Relaxed structures: R-3 La4Ti3O12(0001) on P42/mnm TiO2(101)

2 cells of La4Ti3O12(0001) on 2 of TiO2(101), with [1-210] along [10-1]; the film is strained by −1.7% and −4.5% in the plane and +2.8% along its normal. The learned potential PET-MAD placed the film on the substrate, for up to three pairs of terminations. DFT then relaxed up to 6 Å on each side of the interface, with the rest of the substrate held and the rest of the film rigid, and the same atoms of each slab alone.

The interface (24 La, 136 O and 50 Ti atoms), relaxed in r2SCAN+rVV10:
210
Lattice="0 5.4581 0 -9.175 0 0 0 0 60.48" pbc="T T F"
O -8.214 1.795 7.276
O -3.626 1.795 7.276
O -7.845 4.523 7.277
O -3.257 4.523 7.277
Ti -8.947 0.342 8.081
Ti -4.359 0.342 8.081
Ti -7.109 3.07 8.081
Ti -2.522 3.07 8.081
O -5.978 1.435 8.721
O -1.391 1.435 8.721
O -5.492 4.165 8.722
O -0.904 4.165 8.722
O -8.252 0.213 9.753
O -3.664 0.213 9.753
O -7.805 2.943 9.754
O -3.218 2.943 9.754
Ti -6.774 1.361 10.433
Ti -2.187 1.361 10.433
Ti -4.694 4.089 10.431
Ti -0.107 4.089 10.431
O -5.501 2.569 11.223
O -0.913 2.569 11.223
O -5.969 5.298 11.223
O -1.381 5.298 11.223
O -7.771 1.347 12.191
O -3.183 1.347 12.191
O -8.284 4.076 12.193
O -3.697 4.076 12.193
Ti -4.588 2.554 12.959
Ti 0 2.554 12.959
Ti -6.881 5.283 12.959
Ti -2.294 5.283 12.959
O -5.485 0.998 13.715
O -0.898 0.998 13.715
O -5.983 3.727 13.715
O -1.396 3.727 13.715
O -8.277 2.507 14.688
O -3.689 2.507 14.688
O -7.779 5.237 14.688
O -3.192 5.237 14.688
Ti -4.588 0.952 15.445
Ti 0 0.952 15.445
Ti -6.881 3.681 15.445
Ti -2.294 3.681 15.445
O -5.983 2.125 16.201
O -1.396 2.125 16.201
O -5.485 4.854 16.201
O -0.898 4.854 16.201
O -8.277 0.905 17.174
O -3.689 0.905 17.174
O -7.779 3.634 17.174
O -3.192 3.634 17.174
Ti -6.881 2.078 17.93
Ti -2.294 2.078 17.93
Ti -4.588 4.807 17.93
Ti 0 4.807 17.93
O -5.983 0.522 18.687
O -1.396 0.522 18.687
O -5.485 3.251 18.687
O -0.898 3.251 18.687
O -7.779 2.032 19.66
O -3.192 2.032 19.66
O -8.277 4.761 19.66
O -3.689 4.761 19.66
Ti -6.881 0.476 20.416
Ti -2.294 0.476 20.416
Ti -4.588 3.205 20.416
Ti 0 3.205 20.416
O -5.495 1.673 21.183
O -0.891 1.657 21.177
O -6.013 4.402 21.162
O -1.4 4.399 21.194
O -3.208 0.456 22.132
O -3.697 3.189 22.147
O -7.801 0.452 22.176
O -8.287 3.162 22.166
Ti -4.513 1.697 22.857
Ti -2.24 4.495 22.919
Ti -9.106 1.549 23.009
Ti -7.079 4.347 22.987
O -5.52 0.035 23.574
O -1.377 2.814 23.561
O -0.932 0.097 23.673
O -5.995 2.771 23.665
O -3.716 1.553 24.594
O -3.213 4.272 24.634
O -8.289 1.608 24.745
O -7.811 4.309 24.698
Ti -2.177 2.678 25.147
Ti -4.736 5.354 25.158
Ti -6.682 2.6 25.327
Ti -0.075 5.446 25.821
O -5.838 1.165 26.115
O -1.514 1.221 26.096
O -1.031 3.847 26.142
O -5.603 3.982 26.119
O -8.538 0.407 27.421
La -1.138 2.321 28.233
La -6.11 5.183 28.248
O -3.25 1.354 28.673
O -4.126 4.094 28.715
O -8.149 3.56 28.821
O -1.415 4.62 28.825
O -6.04 1.989 28.856
Ti -4.413 2.479 29.496
Ti -9.028 4.941 29.615
O -0.56 1.255 30.41
La -2.886 5.207 30.56
O -7.316 5.457 30.595
La -7.404 2.397 30.874
O -2.83 2.779 30.882
O -4.848 0.988 30.996
O -5.317 3.625 30.993
O -0.316 3.947 31.142
Ti -1.351 2.439 31.946
Ti -5.872 5.151 31.94
O -2.229 0.975 32.852
O -8.945 2.074 33.014
O -6.962 3.905 33.027
O -6.488 1.158 33.082
O -4.406 4.854 33.132
La -4.37 2.427 33.161
O -1.873 3.695 33.254
La -9.001 5.144 33.278
Ti -7.465 2.412 34.386
Ti -2.877 5.141 34.386
O -1.292 0.025 35.247
O -3.932 0.938 35.242
O -5.88 2.754 35.247
O -8.519 3.667 35.242
O -8.003 0.875 35.262
O -3.416 3.604 35.262
La -1.347 2.406 35.567
La -5.935 5.135 35.567
La -4.412 2.431 37.29
La -9 5.16 37.29
O -6.417 1.171 37.615
O -2.343 1.233 37.596
O -9.053 2.083 37.611
O -1.829 3.9 37.615
O -6.93 3.962 37.596
O -4.466 4.812 37.611
Ti -7.469 2.425 38.474
Ti -2.881 5.154 38.474
La -1.355 2.412 39.664
La -5.942 5.141 39.664
O -8.002 0.949 39.815
O -3.881 0.945 39.759
O -5.957 2.714 39.807
O -8.468 3.674 39.759
O -3.415 3.678 39.815
O -1.37 5.443 39.807
Ti -4.407 2.419 40.899
Ti -8.995 5.148 40.899
O -5.397 1.16 41.984
O -0.346 1.163 42.041
O -2.853 2.121 41.985
O -4.934 3.892 42.041
O -0.809 3.89 41.984
O -7.441 4.85 41.985
La -7.462 2.426 42.132
La -2.874 5.155 42.132
Ti -1.348 2.412 43.324
Ti -5.936 5.141 43.324
O -4.35 0.025 44.185
O -6.99 0.938 44.18
O -1.886 0.875 44.2
O -8.938 2.754 44.185
O -6.474 3.604 44.2
O -2.402 3.667 44.18
La -4.405 2.406 44.505
La -8.993 5.135 44.505
La -7.471 2.431 46.228
La -2.883 5.16 46.228
O -5.401 1.233 46.534
O -2.937 2.083 46.549
O -0.814 3.962 46.534
O -7.524 4.812 46.549
O -0.3 1.171 46.553
O -4.888 3.9 46.553
Ti -1.352 2.425 47.411
Ti -5.94 5.154 47.411
O -6.989 1.042 48.559
La -4.413 2.412 48.602
O -2.402 3.771 48.559
La -9 5.141 48.602
O -4.477 0.032 48.79
O -1.928 1.031 48.823
O -9.065 2.761 48.79
O -6.516 3.76 48.823
Ti -7.475 2.381 49.806
Ti -2.887 5.111 49.806
O -8.464 1.054 50.812
O -3.877 3.783 50.812
O -5.905 2.011 50.873
O -1.317 4.74 50.873
O -3.365 0.995 51.138
La -1.357 2.372 51.121
O -7.952 3.724 51.138
La -5.945 5.101 51.121
Ti -4.432 2.369 52.285
Ti -9.019 5.098 52.285
O -0.962 0.886 53.028
O -5.549 3.615 53.028
O -7.468 0.129 53.082
O -2.881 2.858 53.082
O -4.902 0.895 53.234
La -7.514 2.413 53.235
O -0.314 3.624 53.234
La -2.927 5.142 53.235

The strained slab of R-3 La4Ti3O12(0001) alone (24 La, 72 O and 18 Ti atoms), relaxed in r2SCAN+rVV10:
114
Lattice="0 5.4581 0 -9.175 0 0 0 0 38.4" pbc="T T F"
O -3.832 3.628 6.75
La -5.685 5.087 6.798
O -8.631 1.346 7.093
La -1.465 2.44 7.06
O -7.723 4.099 7.145
O -1.326 4.716 7.135
O -5.974 1.874 7.15
O -3.448 0.968 7.29
Ti -4.419 2.388 7.941
Ti -8.947 5.218 7.924
La -7.425 2.484 9.046
O -5.346 3.951 8.956
O -0.859 0.969 9.25
O -2.854 2.763 9.243
O -0.324 3.674 9.32
La -2.871 5.155 9.256
O -7.533 0.084 9.423
O -4.993 1.172 9.55
Ti -1.314 2.425 10.421
Ti -5.946 5.209 10.405
O -6.847 3.725 11.348
O -4.342 4.797 11.435
O -2.343 1.144 11.465
O -8.955 2.098 11.492
O -1.85 3.869 11.566
La -8.954 5.149 11.618
O -6.445 0.982 11.744
La -4.428 2.415 11.673
Ti -7.475 2.414 12.832
Ti -2.887 5.143 12.832
O -1.302 0.027 13.693
O -8.013 0.877 13.708
O -3.941 0.939 13.688
O -5.889 2.756 13.693
O -3.425 3.606 13.708
O -8.529 3.669 13.688
La -1.357 2.408 14.013
La -5.944 5.137 14.013
La -4.422 2.433 15.736
La -9.01 5.162 15.736
O -2.353 1.234 16.042
O -6.94 3.964 16.042
O -6.427 1.173 16.061
O -9.063 2.085 16.057
O -1.839 3.902 16.061
O -4.476 4.814 16.057
Ti -7.479 2.427 16.919
Ti -2.891 5.156 16.919
La -1.364 2.414 18.11
La -5.952 5.143 18.11
O -3.89 0.947 18.205
O -8.478 3.676 18.205
O -8.012 0.951 18.261
O -5.967 2.716 18.253
O -3.424 3.68 18.261
O -1.38 5.445 18.253
Ti -4.417 2.421 19.344
Ti -9.005 5.15 19.344
O -5.407 1.162 20.43
O -2.863 2.123 20.431
O -0.819 3.891 20.43
O -7.45 4.852 20.431
O -0.356 1.165 20.487
O -4.944 3.894 20.487
La -7.472 2.428 20.578
La -2.884 5.157 20.578
Ti -1.358 2.414 21.769
Ti -5.946 5.143 21.769
O -4.36 0.027 22.631
O -7 0.939 22.626
O -1.896 0.877 22.645
O -8.948 2.756 22.631
O -6.484 3.606 22.645
O -2.412 3.669 22.626
La -4.415 2.408 22.951
La -9.003 5.137 22.951
La -7.481 2.433 24.674
La -2.893 5.162 24.674
O -5.411 1.234 24.98
O -0.31 1.173 24.998
O -2.947 2.085 24.995
O -4.897 3.902 24.998
O -0.824 3.964 24.98
O -7.534 4.814 24.995
Ti -1.362 2.427 25.857
Ti -5.949 5.156 25.857
O -6.999 1.044 27.005
La -4.423 2.414 27.048
O -2.412 3.773 27.005
La -9.01 5.143 27.048
O -4.487 0.034 27.236
O -9.075 2.763 27.236
O -1.938 1.033 27.269
O -6.525 3.762 27.269
Ti -7.484 2.383 28.252
Ti -2.897 5.112 28.252
O -8.474 1.056 29.258
O -5.915 2.013 29.319
O -3.887 3.785 29.258
O -1.327 4.742 29.319
O -3.374 0.997 29.584
La -1.367 2.374 29.566
O -7.962 3.726 29.584
La -5.955 5.103 29.566
Ti -4.442 2.371 30.731
Ti -9.029 5.1 30.731
O -7.478 0.131 31.528
O -0.971 0.888 31.474
O -2.891 2.86 31.528
O -5.559 3.617 31.474
O -4.911 0.897 31.68
La -7.524 2.415 31.681
O -0.324 3.626 31.68
La -2.936 5.144 31.681
